Relaxed point defects in Na2Al2Si2Te2Se5S (P1)

Each is one defect in a periodic cell, named by the atoms that it adds and removes. Nearby atoms may have rearranged, and its site needn't be the most stable one. Unless it was free, the lattice is the bulk crystal's, which may come from another functional.

Se in place of one Si atom (Al8Na8S4Se21Si7Te8, charge +2), loosely relaxed in r2SCAN+rVV10:
56
Lattice="5.865 4.919 9.5781 12.4484 -0.0012 0.0003 1.8992 12.9493 0.0006" pbc="T T T"
Se 4.777 8.301 0.856
Se 11.171 8.384 1.065
Se 10.137 1.977 1.239
Na 8.142 7.215 1.211
Na 14.128 7.414 1.213
Al 5.634 10.462 1.569
Al 10.998 4.182 1.686
Al 11.886 10.597 1.664
Se 8.02 10.509 1.879
Al 4.832 3.987 1.972
Se 14.246 10.873 1.982
Se 13.33 4.549 2.085
Se 4.281 1.648 2.185
Se 7.15 4.387 2.229
S 5.136 11.438 3.547
S 10.295 5.114 3.65
S 11.267 11.544 3.613
Te 8.221 13.925 3.608
S 4.072 5.094 3.783
Si 7.252 11.519 3.753
Si 13.384 11.855 3.864
Si 6.171 5.344 4.044
Si 12.386 5.403 3.979
Te 6.787 7.76 4.128
Te 14.143 14.235 4.062
Te 13.024 7.814 4.301
Na 9.971 3.151 5.641
Se 7.899 10.843 5.839
Se 14.119 10.888 5.826
Na 16.006 3.323 5.918
Se 13.1 4.416 5.948
Na 4.616 9.768 5.907
Se 6.922 4.394 5.999
Na 11.116 9.968 6.053
Al 7.602 6.659 6.292
Al 8.419 13.13 6.292
Al 14.871 13.127 6.281
Al 13.867 6.646 6.463
Se 10.79 13.453 6.597
Se 17.217 13.416 6.746
Se 9.921 7.092 6.797
Se 16.213 6.977 6.979
Se 6.67 7.686 8.268
Se 14.076 14.026 8.349
Se 7.721 14.211 8.264
Se 13.009 7.54 8.511
Si 9.996 14.363 8.544
Si 16.33 14.283 8.677
Se 8.983 7.653 8.922
Si 15.252 7.855 8.885
Te 10.748 16.739 9.025
Te 16.944 16.71 9.047
Te 15.969 10.248 9.085
Te 9.801 10.084 9.328
Na 13.952 17.767 9.44
Na 18.155 5.087 9.554

Se in place of one Si atom (Al8Na8S4Se21Si7Te8, charge +1, atomic moments summing to 0.6 μB), relaxed in r2SCAN+rVV10:
56
Lattice="5.865 4.919 9.5781 12.4484 -0.0012 0.0003 1.8992 12.9493 0.0006" pbc="T T T"
Na 6.255 0.07 0.064
Se 4.805 8.33 0.992
Se 11.136 8.389 1.112
Se 10.142 1.954 1.189
Na 14.132 7.349 1.184
Na 8.146 7.245 1.263
Se 4.164 1.79 1.605
Al 5.628 10.526 1.645
Al 11.011 4.152 1.652
Al 11.871 10.608 1.679
Al 4.857 4.056 1.822
Se 7.995 10.69 1.981
Se 14.23 10.876 2.001
Se 13.34 4.502 2.053
Se 7.171 4.444 2.158
S 10.312 5.073 3.619
S 5.046 11.457 3.613
S 11.255 11.545 3.63
S 4.088 5.014 3.718
Si 12.406 5.366 3.944
Si 7.16 11.694 3.853
Si 13.366 11.835 3.892
Te 7.962 14.088 3.93
Si 6.176 5.336 3.998
Te 14.109 14.218 4.114
Te 6.764 7.766 4.159
Te 13.058 7.776 4.246
Na 9.871 3.099 5.611
Na 3.625 3.133 5.785
Se 13.136 4.392 5.909
Se 7.872 10.836 5.866
Se 14.099 10.863 5.852
Se 6.93 4.376 5.95
Na 4.697 9.794 5.969
Na 11.042 9.891 5.995
Al 7.623 6.641 6.307
Al 8.52 13.093 6.331
Al 14.83 13.101 6.339
Al 13.895 6.621 6.414
Se 9.963 7.029 6.678
Se 10.875 13.393 6.742
Se 17.178 13.366 6.805
Se 16.229 6.962 6.925
Se 6.688 7.625 8.29
Se 7.757 14.125 8.335
Se 13.038 7.568 8.437
Se 14.046 14.019 8.408
Si 10.018 14.323 8.643
Si 16.3 14.27 8.714
Si 15.278 7.845 8.828
Se 9.084 7.718 8.879
Te 10.74 16.715 9.048
Te 16.948 16.692 9.034
Te 15.988 10.24 9.059
Te 9.855 10.228 9.23
Na 18.202 5.06 9.566

Te in place of one Na atom (Al8Na7S4Se20Si8Te9, charge +1), relaxed in r2SCAN+rVV10:
56
Lattice="5.865 4.919 9.5781 12.4484 -0.0012 0.0003 1.8992 12.9493 0.0006" pbc="T T T"
Te 0.411 0.232 0.343
Na 6.865 0.679 1.037
Se 10.331 1.879 1.049
Na 1.615 7.123 1.002
Se 4.032 1.918 1.143
Na 8.198 7.119 1.213
Se 4.754 8.43 1.165
Se 11.065 8.413 1.154
Al 11.138 4.119 1.548
Al 4.809 4.143 1.607
Al 11.774 10.652 1.635
Al 5.552 10.599 1.784
Se 7.156 4.408 2.001
Se 13.441 4.404 2.046
Se 14.171 10.934 2.009
Se 7.9 10.909 2.056
S 10.352 5.05 3.459
S 4.138 5.039 3.576
S 11.189 11.584 3.609
S 4.925 11.538 3.72
Si 6.233 5.308 3.887
Si 12.439 5.34 3.874
Si 13.282 11.903 3.944
Si 7.041 11.816 3.972
Te 6.923 7.719 4.161
Te 13.095 7.758 4.159
Te 7.739 14.219 4.203
Te 14.043 14.253 4.204
Na 9.66 3.013 5.347
Na 3.558 3.18 5.75
Se 6.96 4.333 5.846
Na 4.596 9.603 5.772
Na 10.9 9.694 5.829
Se 13.094 4.385 5.858
Se 7.815 10.852 5.912
Se 13.993 10.858 5.856
Al 7.77 6.537 6.311
Al 13.914 6.588 6.346
Al 8.526 13.094 6.409
Al 14.724 13.086 6.429
Se 16.268 6.835 6.755
Se 10.069 6.868 6.84
Se 10.853 13.448 6.895
Se 17.06 13.401 6.87
Se 6.923 7.453 8.402
Se 13.174 7.563 8.405
Se 7.677 14.09 8.422
Se 13.914 13.969 8.502
Si 15.428 7.782 8.653
Si 9.213 7.77 8.761
Si 9.906 14.3 8.783
Si 16.163 14.289 8.771
Te 16.17 10.168 8.924
Te 9.817 10.195 8.987
Te 16.823 16.696 9.019
Te 10.622 16.755 9.131

Te in place of one Na atom (Al8Na7S4Se20Si8Te9, charge +3), relaxed in r2SCAN+rVV10:
56
Lattice="5.865 4.919 9.5781 12.4484 -0.0012 0.0003 1.8992 12.9493 0.0006" pbc="T T T"
Na 6.928 0.545 1.044
Te 0.714 0.574 0.998
Na 1.598 7.077 1.011
Se 10.398 1.839 1.052
Na 8.013 7.154 1.093
Se 11.089 8.455 1.114
Se 3.898 1.893 1.173
Se 4.751 8.4 1.18
Al 11.094 4.151 1.578
Al 11.757 10.7 1.565
Al 4.683 4.163 1.678
Al 5.588 10.547 1.801
Se 7.036 4.42 2.023
Se 7.933 10.825 2.043
Se 14.2 11.058 2.007
Se 13.399 4.38 2.088
S 10.295 5.067 3.476
S 4.038 5.07 3.633
S 11.15 11.591 3.556
S 4.972 11.548 3.708
Si 6.148 5.31 3.931
Si 12.38 5.343 3.907
Si 7.099 11.81 3.945
Si 13.21 11.891 3.967
Te 7.825 14.204 4.134
Te 14.021 14.263 4.141
Te 6.877 7.709 4.229
Te 13.063 7.751 4.175
Na 10.618 9.501 5.528
Na 9.806 3.344 5.695
Na 3.677 3.166 5.758
Na 4.682 9.652 5.825
Se 13.962 10.875 5.844
Se 6.871 4.291 5.882
Se 13.016 4.378 5.888
Se 7.866 10.871 5.9
Al 7.676 6.477 6.361
Al 13.865 6.575 6.38
Al 14.861 13.046 6.374
Al 8.587 13.125 6.375
Se 16.23 6.856 6.725
Se 17.17 13.349 6.821
Se 9.993 6.799 6.866
Se 10.896 13.566 6.92
Se 7.674 14.032 8.413
Se 14.001 14.048 8.362
Se 6.856 7.445 8.487
Se 13.174 7.498 8.49
Si 15.428 7.768 8.633
Si 9.164 7.764 8.75
Si 16.253 14.307 8.694
Si 9.876 14.287 8.819
Te 16.938 16.72 8.919
Te 9.805 10.153 8.971
Te 16.104 10.163 8.959
Te 10.567 16.772 9.19

Te in place of one Na atom (Al8Na7S4Se20Si8Te9, charge -1), loosely relaxed in r2SCAN+rVV10:
56
Lattice="5.865 4.919 9.5781 12.4484 -0.0012 0.0003 1.8992 12.9493 0.0006" pbc="T T T"
Se 4.109 1.867 0.94
Se 10.24 1.956 1.036
Se 4.878 8.312 1.015
Se 11.093 8.367 1.033
Na 8.083 7.199 1.22
Na 1.876 7.574 1.319
Na 9.238 13.596 1.296
Al 4.773 4.112 1.535
Al 10.938 4.2 1.524
Al 11.86 10.589 1.54
Al 5.613 10.522 1.633
Se 13.206 4.863 1.827
Se 7.097 4.366 2.007
Se 7.975 10.84 1.957
Se 14.178 10.921 1.985
Te 1.709 1.427 2.632
S 4.052 4.967 3.505
S 10.208 5.024 3.516
S 11.106 11.441 3.511
S 5.044 11.123 3.737
Si 12.282 5.453 3.802
Si 6.145 5.236 3.895
Si 7.097 11.63 3.907
Si 13.203 11.715 3.856
Te 6.781 7.651 4.131
Te 7.695 14.078 4.13
Te 12.932 7.827 4.25
Te 13.724 14.19 4.242
Na 15.535 2.775 5.012
Se 13.027 4.392 5.731
Se 13.912 10.789 5.846
Se 6.845 4.305 5.864
Na 10.877 9.745 5.9
Se 7.944 10.757 5.86
Na 9.972 3.603 6.13
Na 4.972 9.593 6.152
Al 7.584 6.543 6.348
Al 8.603 13.032 6.323
Al 13.804 6.581 6.367
Al 14.671 12.996 6.403
Se 9.931 6.896 6.716
Se 17.016 13.321 6.736
Se 10.913 13.488 6.733
Se 16.131 6.909 6.771
Se 7.761 13.961 8.342
Se 6.816 7.466 8.398
Se 13.951 14.004 8.438
Se 13.019 7.424 8.458
Si 9.044 7.786 8.637
Si 15.263 7.791 8.699
Si 10 14.297 8.678
Si 16.218 14.274 8.667
Te 15.881 10.221 8.921
Te 16.991 16.643 8.884
Te 9.757 10.184 8.958
Te 10.548 16.69 9.122

Te in place of one Al atom (Al7Na8S4Se20Si8Te9, charge +1), relaxed in r2SCAN+rVV10:
56
Lattice="5.865 4.919 9.5781 12.4484 -0.0012 0.0003 1.8992 12.9493 0.0006" pbc="T T T"
Na 7.835 7.187 0.864
Se 3.975 1.919 1.086
Se 10.215 1.932 1.127
Se 4.822 8.375 1.076
Se 11.096 8.408 1.074
Na 9.134 13.495 1.146
Na 0.887 0.748 1.186
Na 1.694 7.288 1.163
Al 4.774 4.126 1.547
Al 5.64 10.573 1.578
Al 11.932 10.611 1.562
Al 10.945 4.166 1.693
Se 7.116 4.432 1.894
Se 7.989 10.684 2.024
Se 14.269 10.875 2.002
Se 13.28 4.532 2.099
S 4.048 4.98 3.502
S 4.97 11.454 3.548
S 11.233 11.55 3.507
S 10.249 5.005 3.68
Si 6.151 5.135 3.805
Si 7.079 11.669 3.872
Si 13.332 11.807 3.863
Si 12.335 5.357 4.001
Te 7.79 14.066 4.05
Te 14.052 14.209 4.122
Te 6.774 7.587 4.186
Te 12.954 7.773 4.295
Na 3.644 3.052 5.615
Se 6.851 3.887 5.563
Na 10.02 3.087 5.812
Na 10.851 9.872 5.803
Se 13.14 4.351 5.908
Na 17.009 9.866 5.902
Se 7.78 10.771 5.874
Se 14.003 10.86 5.857
Al 8.556 13.014 6.32
Al 14.818 13.073 6.334
Al 13.911 6.567 6.396
Te 7.167 6.417 6.707
Se 16.252 7.008 6.821
Se 10.896 13.337 6.766
Se 17.153 13.333 6.784
Se 9.722 6.925 6.87
Se 7.766 14.015 8.344
Se 14.024 14.109 8.331
Se 13.097 7.469 8.445
Si 10.008 14.264 8.664
Si 16.285 14.301 8.676
Si 15.334 7.834 8.77
Si 9.086 7.973 8.838
Se 6.815 8.07 8.79
Te 9.943 10.292 8.95
Te 10.749 16.667 8.929
Te 17.066 16.68 8.917
Te 15.984 10.241 9.062

Te in place of one Si atom (Al8Na8S4Se20Si7Te9, charge +2), loosely relaxed in r2SCAN+rVV10:
56
Lattice="5.865 4.919 9.5781 12.4484 -0.0012 0.0003 1.8992 12.9493 0.0006" pbc="T T T"
Se 4.783 8.376 0.908
Se 11.161 8.377 1.084
Se 10.147 1.932 1.191
Na 14.15 7.466 1.232
Na 8.242 7.164 1.305
Al 11.006 4.14 1.623
Al 5.655 10.517 1.627
Al 11.857 10.614 1.636
Se 8.039 10.528 1.942
Se 14.216 10.924 1.932
Al 4.913 4.013 1.989
Se 13.332 4.559 2.035
Se 4.398 1.648 2.13
Se 7.218 4.364 2.307
S 10.278 5.092 3.564
S 5.166 11.484 3.611
S 11.248 11.573 3.583
Te 8.285 13.949 3.684
S 4.11 5.025 3.831
Si 7.284 11.559 3.811
Si 13.367 11.872 3.833
Si 12.359 5.4 3.919
Si 6.201 5.323 4.106
Te 6.755 7.765 4.123
Te 14.123 14.246 4.094
Te 12.988 7.808 4.272
Na 15.761 3.113 5.703
Na 9.998 3.231 5.681
Se 14.084 10.864 5.783
Se 13.037 4.407 5.898
Na 4.615 9.757 5.93
Se 7.928 10.867 5.896
Na 11.08 10.01 6.019
Se 6.984 4.428 6.063
Al 7.628 6.715 6.284
Al 14.827 13.088 6.303
Al 13.816 6.629 6.434
Al 8.451 13.154 6.351
Se 9.967 7.106 6.698
Se 10.814 13.505 6.656
Se 17.185 13.324 6.778
Se 16.153 6.925 6.928
Se 6.613 7.722 8.233
Se 7.727 14.263 8.296
Se 14.045 13.965 8.388
Se 12.982 7.513 8.497
Si 10.002 14.418 8.593
Si 16.298 14.234 8.688
Si 15.233 7.81 8.847
Te 9.024 7.61 9.011
Te 15.945 10.206 9.032
Te 16.908 16.668 8.983
Te 10.776 16.79 9.081
Na 18.053 5.02 9.283
Te 9.906 10.184 9.387
Na 14.005 17.792 9.549

Te in place of one Si atom (Al8Na8S4Se20Si7Te9, charge +1, atomic moments summing to 0.6 μB), relaxed in r2SCAN+rVV10:
56
Lattice="5.865 4.919 9.5781 12.4484 -0.0012 0.0003 1.8992 12.9493 0.0006" pbc="T T T"
Na 7.066 0.575 1.107
Se 10.173 1.915 1.123
Se 4.844 8.423 1.071
Se 11.159 8.391 1.094
Na 1.735 7.34 1.194
Na 8.162 7.209 1.271
Al 11.024 4.117 1.605
Al 11.88 10.621 1.641
Al 5.679 10.623 1.683
Se 4.168 1.798 1.808
Al 4.847 4.091 1.875
Se 13.357 4.465 2.014
Se 14.233 10.937 2.003
Se 8.037 10.786 2.085
Se 7.167 4.418 2.215
S 10.32 5.057 3.547
S 11.227 11.561 3.592
S 5.058 11.518 3.667
S 4.057 5.019 3.764
Si 12.41 5.351 3.902
Si 13.334 11.842 3.886
Si 6.146 5.321 4.046
Si 7.17 11.735 3.966
Te 6.689 7.776 4.114
Te 13.114 7.743 4.214
Te 7.93 14.147 4.167
Te 13.972 14.245 4.209
Na 15.173 2.497 4.474
Na 9.849 3.241 5.728
Se 13.105 4.347 5.855
Na 17.059 9.775 5.924
Na 10.999 9.917 5.909
Se 14.036 10.853 5.851
Se 6.955 4.413 5.988
Se 7.856 10.832 5.97
Al 7.666 6.688 6.213
Se 10.014 7.073 6.345
Al 13.911 6.543 6.391
Al 14.759 13.077 6.413
Al 8.527 13.07 6.495
Se 10.875 13.421 6.837
Se 17.119 13.374 6.784
Se 16.23 6.945 6.892
Se 6.774 7.601 8.269
Se 13.038 7.493 8.415
Se 14.025 14.012 8.478
Se 7.765 14.162 8.453
Si 16.285 14.281 8.711
Si 10.029 14.384 8.726
Te 9.271 7.557 8.828
Si 15.276 7.83 8.777
Te 15.986 10.219 9.03
Te 16.943 16.686 9.001
Na 5.677 4.862 9.144
Te 10.798 16.772 9.077
Te 9.952 10.219 9.227

Na in place of one S atom (Al8Na9S3Se20Si8Te8, charge +1), relaxed in r2SCAN+rVV10:
56
Lattice="5.865 4.919 9.5781 12.4484 -0.0012 0.0003 1.8992 12.9493 0.0006" pbc="T T T"
Se 5.009 8.401 1.029
Na 0.732 0.64 1.103
Se 3.993 1.948 1.136
Se 10.208 1.855 1.122
Se 11.114 8.311 1.132
Na 7.084 0.677 1.195
Na 8.11 7.247 1.259
Al 4.975 4.089 1.644
Al 5.701 10.633 1.616
Al 10.969 4.07 1.669
Al 11.946 10.51 1.674
Se 7.303 4.372 1.971
Se 13.331 4.404 2.011
Se 14.28 10.811 2.079
Se 8.029 10.891 2.079
Na 3.362 6.946 2.932
S 10.325 4.986 3.638
S 11.246 11.425 3.626
S 4.972 11.465 3.598
Si 6.006 5.169 3.718
Si 12.428 5.271 3.919
Si 13.341 11.739 3.944
Si 7.057 11.781 3.94
Te 6.616 7.651 4.123
Te 13.087 7.683 4.206
Te 14.023 14.144 4.195
Te 7.725 14.198 4.172
Se 13.238 4.277 5.827
Se 6.805 4.351 5.771
Na 9.97 3.202 5.876
Na 17.03 9.722 5.883
Se 7.808 10.83 5.907
Se 14.053 10.79 5.924
Na 10.978 9.766 5.985
Al 7.545 6.588 6.332
Na 5.999 16.063 6.327
Al 13.865 6.512 6.416
Al 14.809 13.024 6.411
Al 8.592 13.079 6.352
Se 16.211 6.856 6.827
Se 9.894 6.966 6.771
Se 10.915 13.397 6.786
Se 17.15 13.313 6.875
Se 6.836 7.549 8.428
Se 13.073 7.478 8.441
Se 7.782 14.005 8.413
Se 14.002 13.995 8.438
Si 15.326 7.737 8.744
Si 9.094 7.821 8.746
Si 10.035 14.296 8.696
Si 16.242 14.238 8.771
Te 15.994 10.153 9.039
Te 10.716 16.701 9
Te 9.816 10.225 9.117
Te 16.958 16.628 9.086
Na 6.622 11.305 9.166

Na in place of one S atom (Al8Na9S3Se20Si8Te8, charge -1), relaxed in r2SCAN+rVV10:
56
Lattice="5.865 4.919 9.5781 12.4484 -0.0012 0.0003 1.8992 12.9493 0.0006" pbc="T T T"
Na 7.604 6.821 0.995
Se 10.134 1.844 1.063
Se 3.815 2.081 1.057
Se 11.108 8.33 1.119
Se 4.914 8.423 1.062
Na 0.938 0.932 1.181
Na 6.806 1.168 1.327
Al 10.885 4.065 1.597
Al 11.881 10.563 1.615
Al 5.672 10.623 1.699
Al 4.468 4.483 1.767
Se 13.257 4.322 1.921
Se 14.21 10.945 1.983
Se 6.959 4.192 2.057
Se 7.991 11.063 2.075
Na 3.638 7.016 3.391
S 10.278 5.02 3.546
S 11.199 11.448 3.589
S 4.95 11.332 3.736
Si 12.383 5.255 3.813
Si 13.293 11.766 3.901
Si 5.848 4.916 4.037
Si 7.014 11.83 3.979
Te 6.732 7.49 4.092
Te 13.12 7.655 4.09
Te 13.968 14.164 4.209
Te 7.529 14.278 4.27
Se 13.141 4.282 5.755
Na 10.884 9.665 5.793
Se 14.025 10.766 5.835
Se 7.92 10.883 5.879
Na 10.119 3.366 6.023
Se 7.298 4.171 6.018
Na 5.233 9.477 6.13
Al 7.7 6.461 6.277
Al 13.826 6.498 6.339
Al 14.793 12.975 6.387
Al 8.584 13.153 6.36
Se 10.012 6.932 6.74
Na 6.439 16.353 6.659
Se 16.19 6.741 6.789
Se 10.898 13.52 6.798
Se 17.113 13.335 6.858
Se 6.859 7.602 8.243
Se 13.049 7.539 8.325
Se 13.953 13.876 8.445
Se 7.764 14.082 8.424
Si 9.12 7.902 8.628
Si 15.298 7.725 8.673
Te 9.875 10.28 8.74
Si 10.028 14.397 8.731
Si 16.19 14.203 8.757
Te 15.986 10.142 8.942
Te 16.774 16.63 9.054
Te 10.737 16.783 9.133
Na 6.894 11.45 9.474

Na in place of one S atom (Al8Na9S3Se20Si8Te8, charge -3), loosely relaxed in r2SCAN+rVV10:
56
Lattice="5.865 4.919 9.5781 12.4484 -0.0012 0.0003 1.8992 12.9493 0.0006" pbc="T T T"
Se 10.227 1.887 1.044
Se 3.849 2.083 1.002
Se 4.847 8.397 1.106
Na 13.193 1.04 1.196
Na 7.1 1.396 1.168
Se 11.078 8.48 1.223
Na 8.172 6.961 1.343
Al 10.827 4.133 1.487
Al 4.635 4.442 1.605
Al 5.598 10.596 1.746
Se 7.104 4.257 1.81
Al 11.808 10.692 1.772
Se 13.22 4.337 1.983
Se 14.161 11.036 2.049
Se 7.925 10.985 2.129
Na 3.526 6.745 3.336
S 10.149 5.05 3.453
Si 5.878 4.803 3.832
Si 12.233 5.263 3.818
S 4.894 11.345 3.774
S 11.21 11.41 3.838
Te 13.065 7.628 4.034
Si 6.961 11.814 4.007
Si 13.305 11.811 4.01
Te 6.683 7.412 4.058
Te 7.551 14.263 4.217
Te 13.907 14.219 4.297
Se 12.777 4.274 5.808
Se 14.185 10.847 5.905
Se 7.807 10.894 5.93
Na 9.979 3.369 5.985
Se 7.26 4.12 6.077
Se 16.195 5.983 6.107
Al 13.925 6.338 6.22
Na 5.028 9.245 6.172
Na 11.525 9.46 6.225
Al 7.628 6.407 6.267
Al 8.526 13.151 6.372
Al 14.793 13.104 6.48
Se 9.95 6.907 6.723
Na 6.378 16.254 6.658
Se 10.837 13.515 6.854
Se 17.089 13.602 6.917
Se 13.394 7.607 8.113
Se 6.788 7.588 8.231
Si 15.83 7.717 8.314
Se 13.919 13.978 8.532
Se 7.703 14.05 8.455
Si 9.059 7.877 8.584
Te 9.785 10.274 8.707
Si 9.96 14.387 8.792
Si 16.149 14.363 8.866
Te 16.108 10.482 9.016
Te 10.65 16.779 9.192
Te 16.748 16.779 9.201
Na 19.107 11.376 9.345

Na in place of one S atom (Al8Na9S3Se20Si8Te8, charge -2, atomic moments summing to 0.5 μB), relaxed in r2SCAN+rVV10:
56
Lattice="5.865 4.919 9.5781 12.4484 -0.0012 0.0003 1.8992 12.9493 0.0006" pbc="T T T"
Se 3.9 2.022 1.04
Se 4.871 8.405 1.089
Na 13.125 0.954 1.244
Na 7.168 1.289 1.198
Se 10.208 1.888 1.167
Se 11.087 8.461 1.207
Na 8.253 7.077 1.309
Al 10.856 4.123 1.551
Al 4.775 4.282 1.6
Al 5.6 10.619 1.703
Se 7.192 4.302 1.847
Al 11.829 10.667 1.779
Se 13.243 4.351 2.035
Se 7.924 10.997 2.089
Se 14.177 11.007 2.071
Na 3.465 6.772 3.214
S 10.162 5.074 3.489
S 4.886 11.373 3.722
Si 5.976 5.036 3.754
S 11.215 11.394 3.836
Si 12.247 5.282 3.871
Te 6.777 7.569 4.036
Si 6.959 11.801 3.981
Si 13.308 11.802 4.023
Te 13.039 7.658 4.065
Te 7.581 14.233 4.214
Te 13.912 14.214 4.317
Se 7.104 4.218 5.813
Na 9.912 3.355 5.898
Se 12.776 4.291 5.856
Se 14.186 10.834 5.92
Se 7.771 10.871 5.919
Se 16.228 6.03 5.95
Na 4.908 9.268 6.145
Al 13.966 6.355 6.213
Al 7.602 6.491 6.263
Na 11.506 9.485 6.27
Al 8.517 13.115 6.374
Al 14.798 13.092 6.486
Na 6.233 16.257 6.623
Se 9.927 6.894 6.761
Se 10.83 13.493 6.835
Se 17.101 13.573 6.921
Se 13.414 7.56 8.156
Se 6.773 7.544 8.29
Si 15.829 7.68 8.426
Se 7.692 14.044 8.441
Se 13.932 13.984 8.533
Si 9.043 7.843 8.637
Te 9.757 10.248 8.837
Si 9.946 14.355 8.766
Si 16.163 14.365 8.858
Te 16.097 10.39 9.025
Te 10.613 16.75 9.125
Te 16.782 16.776 9.212
Na 19.049 11.395 9.378

Na in place of one Se atom (Al8Na9S4Se19Si8Te8, charge +1), relaxed in r2SCAN+rVV10:
56
Lattice="5.865 4.919 9.5781 12.4484 -0.0012 0.0003 1.8992 12.9493 0.0006" pbc="T T T"
Se 11.172 8.445 1.04
Se 3.953 1.902 1.145
Se 10.152 1.98 1.11
Se 4.924 8.362 1.051
Na 0.959 0.753 1.222
Na 1.82 7.245 1.188
Na 8.24 7.68 1.315
Al 10.983 4.203 1.569
Al 5.67 10.571 1.588
Al 11.907 10.669 1.612
Al 4.591 4.129 1.874
Se 8.028 10.885 1.938
Se 13.286 4.479 2.032
Se 14.255 10.931 1.996
Na 7.97 2.973 2.781
S 5.021 11.492 3.543
S 10.226 5.008 3.576
S 11.241 11.53 3.591
Si 5.967 5.189 3.712
S 3.802 5.036 3.781
Si 7.124 11.766 3.839
Si 12.323 5.343 3.923
Si 13.342 11.822 3.888
Te 6.748 7.6 4.084
Te 14.018 14.236 4.137
Te 12.972 7.758 4.171
Te 7.726 14.182 4.173
Se 6.931 4.283 5.673
Na 4.654 9.733 5.819
Se 7.851 10.796 5.79
Se 14.096 10.871 5.844
Se 13.058 4.405 5.899
Na 10.936 9.769 5.894
Na 10.135 3.196 6.001
Na 3.937 3.271 6.048
Al 7.638 6.527 6.296
Al 14.862 13.1 6.322
Al 13.842 6.653 6.361
Al 8.59 13.028 6.35
Se 9.965 6.924 6.813
Se 16.165 6.995 6.828
Se 10.933 13.35 6.758
Se 17.19 13.409 6.766
Se 14.059 14.122 8.337
Se 6.853 7.494 8.369
Se 13.006 7.563 8.423
Se 7.811 13.991 8.392
Si 9.091 7.81 8.748
Si 15.245 7.865 8.735
Si 10.061 14.241 8.672
Si 16.323 14.349 8.655
Te 10.704 16.672 8.965
Te 17 16.752 8.98
Te 9.876 10.176 9.149
Te 15.83 10.292 9.063
Na 11.984 4.841 9.211

Na in place of one Se atom (Al8Na9S4Se19Si8Te8, charge +3), loosely relaxed in r2SCAN+rVV10:
56
Lattice="5.865 4.919 9.5781 12.4484 -0.0012 0.0003 1.8992 12.9493 0.0006" pbc="T T T"
Na 0.776 0.713 0.859
Se 4.865 8.492 1.09
Se 3.576 2.007 1.21
Se 10.461 1.984 1.18
Na 14.223 7.821 1.309
Se 11.17 8.468 1.259
Al 5.703 10.687 1.633
Al 10.959 4.253 1.719
Al 12.015 10.671 1.653
Al 3.31 4.254 1.874
Na 9.843 13.576 1.867
Se 13.324 4.914 2.02
Se 8.068 10.925 2.02
Se 14.352 10.965 2.06
S 5.049 11.587 3.595
S 11.337 11.711 3.562
S 10.356 5.097 3.721
S 3.891 4.963 3.95
Si 7.142 11.881 3.877
Si 13.453 11.946 3.922
Te 6.921 7.669 3.954
Si 12.412 5.536 4.08
Te 14.256 14.326 4.143
Te 7.842 14.297 4.151
Si 5.814 5.6 4.422
Te 13.044 7.921 4.424
Na 9.895 2.917 5.529
Na 10.612 9.719 5.488
Se 7.842 10.887 5.842
Se 13.269 4.446 5.892
Se 14.088 10.989 5.916
Se 6.844 4.475 6.018
Na 5.812 15.919 6.095
Na 17.227 10.068 6.159
Al 7.754 6.745 6.337
Al 8.642 13.095 6.352
Al 14.939 13.196 6.382
Al 13.935 6.691 6.537
Se 10.991 13.32 6.846
Se 10.051 7.046 6.906
Se 16.248 7.126 6.886
Se 17.257 13.271 6.962
Se 6.82 7.814 8.243
Se 7.842 14.198 8.315
Se 14.119 14.143 8.435
Na 13.919 17.23 8.639
Se 13.135 7.355 8.71
Si 10.082 14.363 8.677
Si 9.043 7.957 8.753
Si 16.382 14.271 8.835
Si 15.37 7.847 8.87
Te 17.121 16.698 8.984
Te 10.812 16.759 8.952
Na 12.773 11.558 9.113
Te 9.776 10.335 9.232
Te 15.765 10.305 9.232

Na in place of one Se atom (Al8Na9S4Se19Si8Te8, charge -1), relaxed in r2SCAN+rVV10:
56
Lattice="5.865 4.919 9.5781 12.4484 -0.0012 0.0003 1.8992 12.9493 0.0006" pbc="T T T"
Se 11.161 8.395 1.045
Na 0.77 0.897 1.12
Se 10.137 1.874 1.066
Se 3.915 2.012 1.076
Se 5.057 8.479 1.072
Na 7.024 1.173 1.349
Na 7.977 7.062 1.271
Al 4.752 4.261 1.484
Na 2.403 7.074 1.483
Al 10.896 4.101 1.561
Al 11.924 10.611 1.561
Al 5.72 10.716 1.688
Se 13.245 4.358 1.917
Se 14.264 10.95 2.006
Se 8.059 11.169 2.016
Se 7.011 4.323 2.116
S 3.789 5.215 3.249
S 10.257 5.035 3.521
S 11.219 11.491 3.532
S 5.056 11.467 3.73
Si 12.357 5.296 3.808
Si 13.305 11.779 3.898
Si 7.132 11.926 3.948
Na 2.687 2.705 4.093
Te 13.08 7.687 4.102
Si 5.883 5.079 4.166
Te 6.887 7.504 4.21
Te 13.929 14.202 4.205
Te 7.637 14.392 4.316
Na 10.85 9.569 5.708
Se 13.099 4.315 5.766
Se 8.003 10.934 5.828
Se 13.982 10.811 5.857
Na 10.035 3.545 6.091
Na 5.338 9.458 6.139
Al 7.78 5.995 6.318
Al 13.915 6.525 6.295
Al 14.774 13.01 6.399
Al 8.614 13.173 6.416
Se 17.114 13.363 6.735
Se 16.248 6.818 6.763
Se 10.111 6.882 6.818
Se 10.933 13.627 6.758
Na 5.53 3.845 7.073
Se 6.907 7.469 8.262
Se 13.09 7.51 8.302
Se 14.038 14 8.442
Se 7.834 14.032 8.503
Si 9.11 7.817 8.608
Si 15.33 7.758 8.65
Si 16.298 14.275 8.667
Si 10.099 14.411 8.747
Te 9.879 10.245 8.8
Te 16.027 10.163 8.918
Te 17.01 16.672 8.919
Te 10.691 16.836 9.103
